Relaxed point defects in CaPd3 (R-3m)

Each is one defect in a periodic cell, named by the atoms that it adds and removes. Nearby atoms may have rearranged, and its site needn't be the most stable one. Unless it was free, the lattice is the bulk crystal's, which may come from another functional.

One interstitial B atom (BCa3Pd9), relaxed in r2SCAN with the lattice free:
13
Lattice="2.6898 4.6596 0.0002 2.7311 -4.6827 -0.3552 0.5268 12.121 -8.7264" pbc="T T T"
B 5.109 9.362 -7.992
Pd 1.384 9.987 -6.555
Pd 2.704 12.275 -6.555
Pd 4.068 9.963 -6.349
Ca 2.757 7.613 -5.237
Pd 5.367 6.107 -4.613
Ca 2.845 4.456 -3.833
Pd 2.941 -0.269 -2.54
Pd 4.295 2.077 -2.54
Pd 1.555 2.095 -2.273
Pd 3.031 -1.864 -0.273
Ca 3.031 4.349 -0.272
Pd 3.152 1.173 -0.248
